Relaxed structures: I4/mmm TiAl3(112) on Pm-3m YbHg(110)

2 cells of TiAl3(112) on 3 of YbHg(110), with [11-1] along [1-10]; the film is strained by +1.8% and +1.1% in the plane and −0.3% along its normal. The learned potential PET-MAD placed the film on the substrate, for up to three pairs of terminations. DFT then relaxed up to 6 Å on each side of the interface, with the rest of the substrate held and the rest of the film rigid, and the same atoms of each slab alone.

The interface (36 Al, 15 Hg, 12 Ti and 15 Yb atoms), relaxed in r2SCAN+rVV10:
78
Lattice="0 5.1437 0 -10.9115 0 0 0 0 38.4" pbc="T T F"
Yb -7.274 0.004 6.784
Yb -3.637 0.004 6.784
Yb 0 0.004 6.784
Hg -9.096 2.576 6.985
Hg -5.459 2.576 6.985
Hg -1.822 2.576 6.985
Hg -9.091 0.004 9.46
Hg -5.453 0.004 9.46
Hg -1.816 0.004 9.46
Yb -7.276 2.573 9.599
Yb -3.639 2.573 9.599
Yb -0.001 2.573 9.599
Yb -7.274 0 12.244
Yb -3.637 0 12.244
Yb 0 0 12.244
Hg -9.093 2.572 12.244
Hg -5.456 2.572 12.244
Hg -1.819 2.572 12.244
Hg -9.092 0.034 14.847
Hg -5.47 0.059 14.814
Hg -1.803 0.059 14.813
Yb -10.91 2.613 14.95
Yb -3.636 2.608 14.863
Yb -7.275 2.612 14.95
Yb -3.635 0.064 17.358
Yb -7.237 0.064 17.47
Yb -0.035 0.065 17.469
Hg -5.402 2.636 17.627
Hg -1.867 2.638 17.628
Hg -9.093 2.571 17.675
Al -3.624 3.699 20.044
Al -5.042 1.064 20.071
Al -2.207 1.063 20.069
Ti -6.349 3.637 20.133
Ti -0.899 3.636 20.132
Al -9.08 3.901 20.074
Al -10.439 1.196 20.221
Al -7.719 1.196 20.224
Ti -3.624 2.2 22.337
Ti -9.08 2.238 22.382
Al -6.343 2.218 22.413
Al -0.904 2.218 22.412
Al -10.453 4.775 22.422
Al -7.707 4.775 22.424
Al -4.987 4.776 22.382
Al -2.261 4.776 22.381
Al -9.083 0.738 24.665
Ti -6.352 0.736 24.666
Al -3.628 0.738 24.665
Ti -0.896 0.736 24.666
Al -10.435 3.31 24.668
Al -7.72 3.308 24.667
Al -4.979 3.31 24.668
Al -2.264 3.308 24.667
Al -10.448 1.842 26.942
Al -7.707 1.844 26.943
Al -4.992 1.842 26.942
Al -2.251 1.844 26.943
Ti -9.08 4.414 26.941
Al -6.355 4.417 26.94
Ti -3.624 4.414 26.941
Al -0.9 4.417 26.94
Al -10.434 0.37 29.212
Al -7.721 0.37 29.214
Al -4.978 0.37 29.212
Al -2.265 0.37 29.214
Al -9.077 2.959 29.172
Al -3.621 2.959 29.172
Ti -6.348 2.932 29.256
Ti -0.892 2.932 29.256
Ti -9.077 1.504 31.419
Ti -3.621 1.504 31.419
Al -6.346 1.273 31.52
Al -0.89 1.273 31.52
Al -10.398 4.005 31.471
Al -7.753 4.004 31.473
Al -4.942 4.005 31.471
Al -2.298 4.004 31.473

The strained slab of I4/mmm TiAl3(112) alone (36 Al and 12 Ti atoms), relaxed in r2SCAN+rVV10:
48
Lattice="0 5.1437 0 -10.9115 0 0 0 0 25.6" pbc="T T F"
Al -9.078 3.891 7.03
Al -3.622 3.891 7.031
Al -10.495 1.15 7.116
Al -7.661 1.152 7.115
Al -5.04 1.15 7.116
Al -2.205 1.152 7.116
Ti -6.35 3.677 7.202
Ti -0.895 3.677 7.202
Ti -9.079 2.248 9.324
Ti -3.624 2.248 9.324
Al -6.351 2.214 9.424
Al -0.895 2.214 9.424
Al -10.452 4.806 9.386
Al -7.707 4.807 9.386
Al -4.997 4.806 9.386
Al -2.251 4.807 9.386
Al -9.083 0.762 11.66
Ti -6.352 0.76 11.661
Al -3.627 0.762 11.66
Ti -0.896 0.76 11.661
Al -10.435 3.334 11.663
Al -7.72 3.332 11.662
Al -4.979 3.334 11.663
Al -2.264 3.332 11.662
Al -10.447 1.866 13.938
Al -7.707 1.868 13.938
Al -4.992 1.866 13.938
Al -2.251 1.868 13.938
Ti -9.08 4.438 13.936
Al -6.355 4.441 13.936
Ti -3.624 4.438 13.936
Al -0.899 4.441 13.936
Al -10.434 0.394 16.207
Al -7.721 0.394 16.209
Al -4.978 0.394 16.207
Al -2.265 0.394 16.209
Al -9.077 2.983 16.167
Al -3.621 2.983 16.167
Ti -6.348 2.955 16.251
Ti -0.892 2.955 16.251
Ti -9.077 1.528 18.414
Ti -3.621 1.528 18.414
Al -6.346 1.297 18.515
Al -0.89 1.297 18.515
Al -10.398 4.029 18.466
Al -7.753 4.028 18.469
Al -4.942 4.029 18.466
Al -2.297 4.028 18.469
